Relaxed structures from a DFT study of the Σ33 (225)[1-10] symmetric tilt grain boundary in CsCl-type IrAl

They can include metastable forms and reference structures, such as a clean host or a free molecule. Learned potentials proposed many of the starting structures, and made any amorphous part.

The cleaved cell (46 Al and 46 Ir atoms), relaxed in r2SCAN:
92
Lattice="4.2336 0 0 2.1168 12.1601 0 0 0 37.8477" pbc="T T F"
Al 2.117 1.285 6.648
Ir 4.234 10.92 6.597
Ir 2.117 3.868 7.038
Al 2.117 6.492 7.15
Ir 2.117 9.045 7.503
Al 2.117 11.672 7.576
Ir 4.234 2.025 7.896
Al 4.234 4.693 7.967
Ir 4.234 7.219 8.409
Al 4.234 9.757 8.713
Ir 2.117 0.228 9.029
Al 2.117 2.824 9.205
Ir 2.117 5.439 9.501
Al 2.117 8.018 9.733
Ir 2.117 10.595 10.079
Al 4.234 1.012 10.212
Ir 4.234 3.62 10.492
Al 4.234 6.215 10.715
Ir 4.234 8.774 11.127
Al 4.234 11.321 11.335
Ir 2.117 1.746 11.529
Al 2.117 4.365 11.771
Ir 2.117 6.955 12.108
Al 2.117 9.505 12.426
Ir 2.117 12.081 12.625
Al 4.234 2.522 12.789
Ir 4.234 5.132 13.078
Al 4.234 7.696 13.497
Ir 4.234 10.268 13.743
Al 2.117 0.671 13.891
Ir 2.117 3.264 14.039
Al 2.117 5.924 14.404
Ir 2.117 8.461 14.822
Al 2.117 10.994 15.038
Ir 4.234 1.432 15.115
Al 4.234 4.104 15.368
Ir 4.234 6.636 15.798
Al 4.234 9.117 16.243
Ir 4.234 11.755 16.31
Al 2.117 2.223 16.393
Ir 2.117 4.822 16.575
Al 2.117 7.258 17.36
Ir 2.117 9.931 17.436
Al 4.234 0.442 17.497
Ir 4.234 2.999 17.52
Ir 2.117 1.29 18.837
Al 2.117 3.861 18.76
Al 4.234 10.854 18.826
Ir 4.234 8.213 18.951
Al 4.234 5.682 19.403
Ir 4.234 3.117 20.085
Al 4.234 0.517 20.152
Ir 2.117 10.063 20.221
Al 2.117 7.466 20.323
Ir 2.117 4.969 20.937
Al 2.117 2.323 21.225
Ir 4.234 11.869 21.36
Al 4.234 9.279 21.459
Ir 4.234 6.761 21.823
Al 4.234 4.199 22.264
Ir 4.234 1.557 22.51
Al 2.117 11.113 22.626
Ir 2.117 8.57 22.828
Al 2.117 6.026 23.207
Ir 2.117 3.415 23.543
Al 2.117 0.798 23.76
Ir 4.234 10.385 23.918
Al 4.234 7.83 24.182
Ir 4.234 5.26 24.523
Al 4.234 2.639 24.825
Ir 4.234 0.033 25.01
Al 2.117 9.624 25.244
Ir 2.117 7.086 25.505
Al 2.117 4.495 25.89
Ir 2.117 1.894 26.08
Al 4.234 11.472 26.354
Ir 4.234 8.892 26.524
Al 4.234 6.312 26.87
Ir 4.234 3.725 27.089
Al 4.234 1.112 27.373
Ir 2.117 10.683 27.563
Al 2.117 8.066 27.961
Ir 2.117 5.516 28.166
Al 2.117 2.994 28.612
Ir 2.117 0.347 28.674
Al 4.234 10.029 28.951
Ir 4.234 7.333 29.137
Al 4.234 4.797 29.451
Ir 4.234 2.151 29.55
Al 2.117 11.728 30.008
Ir 2.117 9.231 30.142
Al 4.234 8.7 31.25
